Relaxed surfaces of K2Al2Mg2OHF11 (P212121)

Miller indices refer to the conventional cell with roughly a = 9.8 Å, b = 9.9 Å, c = 9.8 Å. A slab's termination, or an adsorbate's site, needn't be the most stable one. Unless it was free, the lattice is the bulk crystal's, which may come from another functional.

A (001) slab (16 Al, 88 F, 8 H, 16 K, 16 Mg and 8 O atoms), relaxed in r2SCAN with the first 92 atoms held:
152
Lattice="10.047 0 0 0 10.0791 0 0 0 36.6803" pbc="T T F"
Mg 8.829 1.278 12.157
F 5.143 5.015 12.733
K 2.015 3.132 12.786
F 10.032 9.896 12.768
F 4.583 7.689 13.123
F 5.711 2.556 13.281
F 7.536 4.43 13.261
F 2.376 9.425 13.307
F 7.4 0.654 13.361
F 2.513 5.649 13.407
F 0.687 7.523 13.387
F 9.607 2.39 13.545
F 5.008 0.183 13.9
F 0.12 5.064 13.935
K 7.039 6.947 13.882
Mg 3.806 8.801 14.511
Al 6.228 1.298 14.577
Mg 8.805 3.778 14.636
Al 1.295 6.263 14.608
F 7.36 2.541 15.227
F 2.564 7.407 15.208
K 0.647 0.617 15.276
H 9.726 7.755 15.458
F 5.194 8.047 15.621
F 6.913 0.128 15.784
O 4.969 1.921 15.835
F 1.875 5.024 15.784
O 0.055 6.96 15.84
F 8.157 5.167 15.89
F 3.148 10.064 15.89
F 9.877 3.007 16.053
H 5.344 2.716 16.216
K 4.377 5.656 16.398
F 7.71 7.58 16.447
F 2.46 2.367 16.466
Mg 6.266 8.818 17.038
Al 3.729 1.223 17.067
Al 8.843 6.338 17.097
Mg 1.218 3.762 17.163
F 4.904 0.025 17.739
K 8.032 1.907 17.792
F 0.016 5.223 17.775
F 5.464 7.43 18.129
F 2.511 0.61 18.268
F 4.336 2.483 18.287
F 7.671 5.694 18.313
F 2.647 4.385 18.367
F 9.36 7.596 18.393
F 7.534 9.47 18.413
F 0.44 2.649 18.551
F 5.039 4.857 18.906
K 3.008 8.172 18.888
F 9.927 10.055 18.942
Mg 6.241 6.317 19.517
Mg 1.242 1.261 19.642
Al 3.819 3.742 19.583
Al 8.752 8.856 19.614
F 2.687 2.499 20.233
F 7.483 7.712 20.214
K 9.4 4.423 20.282
H 0.321 7.363 20.464
F 4.853 7.072 20.627
F 8.172 0.015 20.79
O 5.078 3.119 20.841
F 3.134 4.912 20.791
O 9.992 8.159 20.846
F 6.899 5.055 20.896
F 1.89 9.951 20.896
F 0.17 2.032 21.059
H 4.703 2.324 21.222
K 5.671 9.462 21.405
F 7.587 2.672 21.472
F 2.337 7.538 21.454
Mg 3.781 6.301 22.044
Al 6.318 3.816 22.073
Al 1.204 8.781 22.103
Mg 8.829 1.278 22.169
F 5.143 5.015 22.745
K 2.015 3.132 22.798
F 10.032 9.896 22.781
F 4.583 7.689 23.135
F 5.711 2.556 23.293
F 7.536 4.43 23.274
F 2.376 9.425 23.319
F 7.4 0.654 23.373
F 2.513 5.649 23.419
F 0.687 7.523 23.4
F 9.607 2.39 23.557
F 5.008 0.183 23.912
F 0.12 5.064 23.948
K 7.039 6.947 23.894
Mg 3.806 8.801 24.523
K 8.18 1.064 8.02
F 3.584 3.357 8.098
F 0.487 1.651 8.196
F 9.226 8.975 8.563
F 5.203 5.077 9.026
F 6.755 8.475 9.245
F 8.334 6.63 9.34
Al 4.005 3.906 9.616
Mg 1.33 1.461 9.781
Mg 6.412 6.487 9.77
H 0.626 7.92 10.047
Al 8.441 8.388 9.991
F 2.821 2.533 10.305
F 3.089 4.998 10.64
F 4.884 7.105 10.634
F 8.241 0.018 10.667
O 5.157 3.127 10.789
O 0.043 8.041 10.806
F 6.956 5.019 10.931
F 1.777 10.022 10.858
F 0.148 2.229 11.036
H 4.699 2.369 11.156
K 9.538 5.209 11.179
F 7.576 7.706 11.443
K 5.533 9.473 11.417
F 7.578 2.633 11.511
F 2.402 7.611 11.49
Mg 3.786 6.353 12.004
Al 6.345 3.801 12.078
Al 1.211 8.774 12.082
Al 6.235 1.305 24.599
Al 1.321 6.278 24.602
Mg 8.81 3.727 24.677
F 2.552 2.373 25.237
F 7.425 2.469 25.191
F 2.554 7.446 25.169
K 0.51 0.606 25.263
K 4.515 4.871 25.501
H 9.722 7.711 25.525
F 5.172 7.85 25.644
F 1.932 5.06 25.749
F 6.801 0.057 25.822
O 5.067 2.038 25.874
O 0.133 6.952 25.892
F 9.908 2.974 26.046
F 8.112 5.081 26.04
F 3.217 10.061 26.013
F 7.844 7.546 26.375
H 5.65 2.159 26.633
Al 3.417 1.691 26.689
Mg 1.389 3.592 26.91
Mg 6.353 8.618 26.899
Al 9.028 6.173 27.064
F 3.311 3.449 27.34
F 1.732 1.605 27.435
F 0.179 5.002 27.654
F 4.202 1.104 28.118
F 5.51 8.428 28.484
F 8.608 6.722 28.582
K 3.157 9.015 28.66

A (010) slab (16 Al, 88 F, 8 H, 16 K, 16 Mg and 8 O atoms), relaxed in r2SCAN with the first 92 atoms held:
152
Lattice="10.0123 0 0 0 10.0791 0 0 0 35.7632" pbc="T T F"
F 2.556 2.483 12.171
K 4.445 5.656 12.211
F 7.72 7.689 12.418
H 9.633 2.324 12.537
F 3.104 0.025 12.738
F 0.216 7.072 12.688
F 6.944 0.183 12.843
O 5.009 1.921 12.804
O 0.003 3.119 12.913
F 1.938 4.857 12.874
F 8.111 5.015 12.978
F 5.222 8.047 13.029
H 4.627 2.716 13.179
F 2.714 7.43 13.298
F 7.563 2.556 13.545
K 9.451 9.462 13.505
Al 6.266 1.298 14.062
Mg 1.326 6.317 14.076
Mg 3.805 8.818 14.1
Al 8.783 3.816 14.153
F 5.059 0.128 14.748
F 9.959 5.055 14.734
K 6.961 6.947 14.874
F 7.482 0.654 15.234
F 5.617 2.541 15.195
F 0.629 7.712 15.318
F 9.383 2.672 15.422
F 7.582 4.43 15.371
F 2.43 9.47 15.369
F 2.53 5.694 15.505
F 4.396 7.58 15.545
K 3.051 1.907 15.866
F 0.053 0.015 16.006
F 4.954 5.167 15.992
Mg 6.207 3.778 16.639
Al 1.229 8.856 16.587
Mg 8.686 1.278 16.664
Al 3.746 6.338 16.677
K 0.561 4.423 17.235
F 2.45 7.596 17.195
F 7.298 2.39 17.441
H 5.385 7.755 17.561
F 4.79 3.007 17.711
O 10.01 8.159 17.827
F 1.902 10.055 17.762
F 3.069 5.223 17.897
O 5.004 6.96 17.936
F 8.075 9.896 17.866
F 6.908 5.064 18.001
F 9.796 2.032 18.052
H 0.379 7.363 18.202
F 2.292 2.649 18.322
K 5.568 0.617 18.529
F 7.456 7.523 18.569
Mg 1.201 1.261 19.124
Mg 3.68 3.762 19.1
Al 8.752 8.781 19.086
Al 6.236 6.263 19.176
F 5.059 5.024 19.757
F 9.96 9.951 19.771
K 8.057 3.132 19.897
F 9.402 7.538 20.218
F 4.377 2.367 20.341
F 7.536 9.425 20.258
F 2.576 0.61 20.392
F 7.437 5.649 20.394
F 5.635 7.407 20.446
F 2.476 4.385 20.529
F 0.61 2.499 20.568
K 1.955 8.172 20.89
F 0.053 4.912 21.015
F 4.953 10.064 21.03
Al 3.777 1.223 21.61
Al 1.26 3.742 21.701
Mg 8.811 6.301 21.663
Mg 6.332 8.801 21.687
F 2.556 2.483 22.218
K 4.445 5.656 22.258
F 7.72 7.689 22.465
H 9.633 2.324 22.584
F 0.216 7.072 22.735
F 3.104 0.025 22.785
F 6.944 0.183 22.89
O 5.009 1.921 22.851
F 1.938 4.857 22.921
O 0.003 3.119 22.96
F 8.111 5.015 23.025
F 5.222 8.047 23.076
H 4.627 2.716 23.226
F 2.714 7.43 23.345
F 7.563 2.556 23.592
K 9.451 9.462 23.552
F 6.183 6.622 7.765
H 0.797 9.107 7.756
F 8.382 8.879 7.932
K 5.947 9.176 8.133
F 2.436 2.51 8.345
F 5.643 4.148 8.672
O 0.886 9.375 8.673
F 9.153 1.096 8.905
Mg 1.146 1.244 9.246
Mg 3.689 3.691 9.191
Al 5.917 5.868 9.235
Al 9.152 9.353 9.419
F 4.19 5.727 9.563
F 9.219 7.645 10.091
F 5.823 7.411 10.226
F 7.51 9.639 10.213
F 2.642 0.652 10.333
F 7.183 5.356 10.325
F 4.483 2.429 10.379
K 7.559 2.474 10.479
F 0.575 2.583 10.501
F 2.443 4.333 10.488
K 1.895 8.133 10.873
F 9.961 9.956 10.934
F 0.057 4.979 11.017
F 4.968 10.052 10.976
Al 3.786 1.209 11.572
Mg 8.813 6.34 11.556
Mg 6.363 8.816 11.624
Al 1.221 3.763 11.662
Al 6.227 1.276 24.101
Mg 1.357 6.302 24.139
Al 8.792 3.831 24.191
Mg 3.807 8.778 24.207
F 5.064 0.061 24.746
F 9.974 5.066 24.787
F 4.955 5.163 24.829
K 6.901 6.986 24.89
F 7.449 0.706 25.275
F 5.581 2.457 25.262
K 2.553 2.565 25.284
F 9.489 2.611 25.385
F 7.648 4.388 25.43
F 2.177 9.762 25.438
F 0.817 7.708 25.537
F 2.504 5.479 25.55
F 4.213 7.474 25.672
F 9.196 9.392 26.2
Al 4.146 5.765 26.344
Mg 6.152 3.795 26.518
Al 0.911 9.251 26.528
Mg 8.695 1.349 26.572
F 4.147 3.944 26.858
F 0.637 0.891 27.091
O 5.892 5.744 27.09
F 7.442 2.53 27.418
K 0.941 5.943 27.631
F 3.376 6.239 27.831
H 5.803 6.012 28.007
F 1.177 8.496 27.998

A (110) slab (16 Al, 88 F, 8 H, 16 K, 16 Mg and 8 O atoms), relaxed in r2SCAN with the first 68 atoms held:
152
Lattice="10.0123 0 0 0 14.2313 0 0 0 30.7127" pbc="T T F"
F 4.953 1.359 12.238
F 2.576 2.251 12.228
F 2.292 5.157 12.202
F 4.954 8.585 12.329
F 5.222 12.717 12.263
F 2.53 9.302 12.356
K 0.561 7.181 12.684
K 6.961 10.636 12.794
F 4.377 3.532 13.433
F 3.104 0.147 13.51
Al 3.777 1.826 13.524
Mg 3.68 5.396 13.538
Al 3.746 8.931 13.641
F 0.629 10.864 13.648
Mg 3.805 12.506 13.567
K 9.451 13.383 13.6
F 6.944 0.186 13.696
F 0.61 3.465 13.687
K 8.057 4.387 13.658
F 6.908 7.094 13.68
F 3.069 7.28 13.718
F 4.396 10.61 13.716
F 2.556 2.289 14.844
O 5.009 1.444 14.895
F 5.059 5.826 14.895
F 2.45 9.457 14.896
F 2.43 12.072 14.925
H 9.633 1.917 14.991
F 2.476 4.829 14.99
O 5.004 8.483 14.972
F 5.059 13.033 15.006
Al 6.266 0.114 15.347
H 5.385 9.311 15.268
Al 1.26 3.545 15.366
Al 6.236 7.113 15.358
H 0.379 8.58 15.445
Al 1.229 10.778 15.355
H 4.627 1.742 15.722
F 0.053 4.858 15.707
O 10.01 9.409 15.741
F 7.482 13.062 15.722
O 0.003 2.216 15.818
F 7.437 5.819 15.787
F 7.456 8.435 15.817
F 0.053 12.065 15.818
F 7.563 1.371 15.869
F 5.617 0.195 17.026
F 1.938 3.474 17.017
F 9.402 7.281 16.996
F 8.075 10.611 16.995
F 1.902 10.797 17.033
K 4.445 4.508 17.112
Mg 8.811 5.385 17.146
F 5.635 7.028 17.065
Al 8.752 8.961 17.072
K 3.051 13.504 17.055
Al 8.783 1.834 17.188
F 8.111 3.513 17.203
Mg 8.686 12.495 17.175
F 9.383 0.128 17.28
K 1.955 7.256 17.919
K 5.568 10.71 18.029
F 0.216 5.174 18.449
F 7.536 8.589 18.356
F 9.96 9.306 18.383
F 7.582 1.409 18.485
F 9.959 2.301 18.474
F 7.298 12.734 18.511
F 1.782 2.745 7.12
F 2.101 10.691 7.112
H 9.776 8.831 7.807
F 2.235 5.116 7.984
H 0.175 1.648 8.086
Al 1.185 3.776 8.315
Al 1.118 10.688 8.434
F 9.835 4.903 8.534
F 0.102 12.06 8.527
F 7.722 8.48 8.649
O 0.102 9.27 8.594
O 9.92 2.353 8.681
K 5.549 9.7 9.14
F 8.884 0.191 9.539
F 2.071 10.674 9.839
F 8.017 3.461 9.876
F 1.852 3.604 9.948
F 5.285 7.408 9.926
F 8.164 10.688 9.888
F 5.589 0.001 9.963
Mg 8.755 5.349 10.049
K 3.021 6.415 9.985
Al 8.778 8.907 9.957
Al 8.839 1.889 10.07
Mg 8.856 12.533 10.05
F 9.415 7.206 10.151
K 3.152 14.157 10.641
K 5.485 3.507 10.845
F 7.266 5.683 11.149
F 7.54 1.494 11.213
F 7.539 8.589 11.242
F 9.983 9.455 11.203
F 0.265 12.269 11.236
F 10.005 2.066 11.342
F 9.788 4.835 11.551
F 7.756 12.891 11.551
Mg 6.117 7.165 11.657
Mg 6.311 14.207 11.72
Mg 1.235 3.57 11.831
Mg 1.372 10.781 11.806
F 4.833 5.774 12.051
F 2.674 12.105 12.096
F 7.68 5.786 18.617
F 9.839 12.117 18.661
Mg 6.241 0.09 18.882
Mg 6.378 7.11 18.907
Mg 1.304 3.684 18.993
Mg 1.111 10.726 19.055
F 2.75 5 19.162
F 4.782 13.056 19.161
F 4.999 1.594 19.371
F 2.534 2.166 19.499
F 5.271 5.622 19.477
F 4.977 8.436 19.51
F 2.533 9.302 19.471
F 2.26 12.208 19.563
K 0.479 0.153 19.868
K 8.158 3.734 20.071
Al 3.833 1.771 20.643
F 4.409 10.685 20.561
F 0.583 3.659 20.75
Mg 3.85 5.358 20.663
K 8.027 11.476 20.728
Mg 3.749 12.542 20.664
F 6.859 0.056 20.765
F 3.01 0.199 20.836
F 3.158 7.203 20.825
Al 3.772 8.984 20.756
F 0.279 10.483 20.787
F 7.077 7.217 20.873
F 3.878 3.469 21.173
K 0.543 8.191 21.572
O 4.914 1.306 22.031
O 5.108 8.621 22.119
F 2.716 9.411 22.064
F 5.108 5.831 22.186
F 4.829 12.989 22.178
Al 6.124 7.203 22.279
Al 6.191 14.115 22.397
H 5.181 2.012 22.627
F 7.241 12.776 22.729
H 4.77 9.06 22.906
F 6.789 0.915 23.593
F 7.107 7.2 23.601

A (111) slab (16 Al, 88 F, 8 H, 16 K, 16 Mg and 8 O atoms), relaxed in r2SCAN with the first 58 atoms held:
152
Lattice="14.1841 0 0 -7.0675 12.3241 0 0 0 29.2085" pbc="T T F"
F 4.825 2.813 11.997
F 7.179 6.59 11.99
F 3.686 0.539 12.07
F 10.612 0.488 12.076
F 9.377 2.681 12.137
F 5.917 9.008 12.143
F 1.355 9.004 12.326
K 3.63 10.299 12.877
F 8.483 0.687 13.444
F 5.76 0.905 13.41
F 9.248 6.868 13.402
F -2.134 6.972 13.371
F 1.315 0.756 13.488
F 10.948 4.441 13.526
O 3.542 4.53 13.459
O 7.182 10.734 13.519
F 12.951 0.763 13.569
F 2.204 6.755 13.602
F 4.884 6.806 13.578
F -0.224 10.64 13.58
H 4.078 3.876 13.912
H 6.646 10.087 13.981
K 7.094 4.987 14.085
K -0.701 3.582 14.217
K -2.759 9.701 14.155
Mg -3.477 6.084 14.522
Al -6.994 12.31 14.547
Al 3.546 6.063 14.556
Mg -0.024 12.274 14.59
K 3.521 1.004 14.94
K 9.82 2.471 14.881
K 0.904 8.701 14.977
F 9.369 5.068 15.49
F 4.807 5.242 15.548
F 0.089 1.472 15.593
F 3.518 7.561 15.566
F 5.899 11.531 15.628
F -5.671 11.645 15.591
F -1.555 11.614 15.586
F -2.037 5.418 15.726
F 2.265 5.352 15.732
F -3.549 7.693 15.676
F 1.347 11.354 15.706
F 7.206 1.531 15.754
H 0.09 5.977 16.216
K 7.203 8.15 16.337
F 7.173 5.546 16.791
F 4.964 9.556 16.947
H 10.634 0.385 17.026
F -1.326 3.399 17.05
F -2.227 9.359 17.027
O 3.571 11.75 17.046
F 5.84 3.147 17.136
F 1.476 3.334 17.137
O 0.086 5.635 17.112
F -4.775 9.432 17.061
F 2.241 9.45 17.141
F 8.52 3.108 17.176
F 6.763 7.854 7.201
K 3.724 6.226 8.868
Mg 7.106 8.166 8.934
F 5.714 7.254 9.8
F 3.598 3.849 9.852
F 8.508 7.311 9.892
F 5.018 1.335 9.966
F 9.348 1.318 10.013
K 6.417 3.691 9.955
F 7.125 9.75 9.956
H 7.176 1.189 10.313
K 0.111 3.919 10.462
H -3.578 8.581 10.889
F 0.081 1.426 10.988
F -2.176 5.495 11.091
F 3.469 7.748 11.143
O 7.147 1.435 11.248
O -3.52 7.687 11.239
F 4.85 5.303 11.337
F 2.208 5.37 11.252
F 9.313 5.366 11.306
F -5.686 11.379 11.328
F 5.826 11.401 11.338
F -1.357 11.546 11.302
F 1.493 11.507 11.33
F 12.099 2.817 11.461
F -0.1 6.687 11.497
F -1.262 8.807 11.47
Al 5.365 0.975 11.645
Al 3.533 4.083 11.625
Al 8.874 7.101 11.647
Mg 1.828 0.895 11.676
Mg 12.494 0.915 11.7
Al 8.915 0.97 11.673
Mg 10.646 4.051 11.716
Al -1.851 7.141 11.674
Mg 5.321 7.193 11.71
Al 7.185 10.236 11.698
F 2.212 2.85 11.757
Mg 1.799 7.194 11.848
Mg 0.037 10.343 11.779
F 8.452 8.868 11.957
F -3.539 12.007 17.177
Mg 5.413 5.066 17.404
Al -3.519 8.171 17.432
Al 1.797 11.185 17.447
Mg 0.036 2.029 17.458
Al 7.157 1.984 17.539
Mg 8.896 5.033 17.459
Al -1.686 5.127 17.541
Mg 3.67 8.12 17.526
Mg -1.78 11.256 17.526
Al 5.354 11.252 17.454
Al 1.832 5.054 17.619
Mg -5.285 11.364 17.645
F 12.794 0.674 17.737
F -2.243 6.878 17.732
F 5.176 6.964 17.715
F 9.31 6.996 17.706
F 7.045 10.713 17.732
F 8.45 0.634 17.761
F 3.576 4.54 17.831
F 10.765 4.601 17.754
F 0.1 10.69 17.793
F 5.902 0.753 17.875
F 2.342 6.749 17.879
F 1.297 0.844 18.194
K 4.035 2.173 19.178
F 5.881 4.797 19.213
F -1.437 4.857 19.227
F 2.148 11.014 19.193
F 4.967 10.98 19.198
O 7.18 2.502 19.302
F 1.566 4.747 19.302
O -3.382 8.484 19.268
F 8.422 4.929 19.369
F -4.692 10.857 19.443
F -2.248 11 19.442
F 3.728 8.469 19.469
H -2.693 7.885 19.576
H 7.601 1.871 19.889
Mg 3.55 10.181 20.176
K 10.564 3.754 20.304
Al -3.462 9.954 20.343
K 3.838 5.871 20.388
K 8.207 7.452 20.406
Al 6.97 4.059 20.472
K 0.167 10.509 20.961
F 5.512 3.328 21.163
F 8.274 3.365 21.425
F 6.846 5.587 21.355
F -4.679 9.427 21.444
F -2.175 9.672 21.464
F 2.659 10.233 21.753
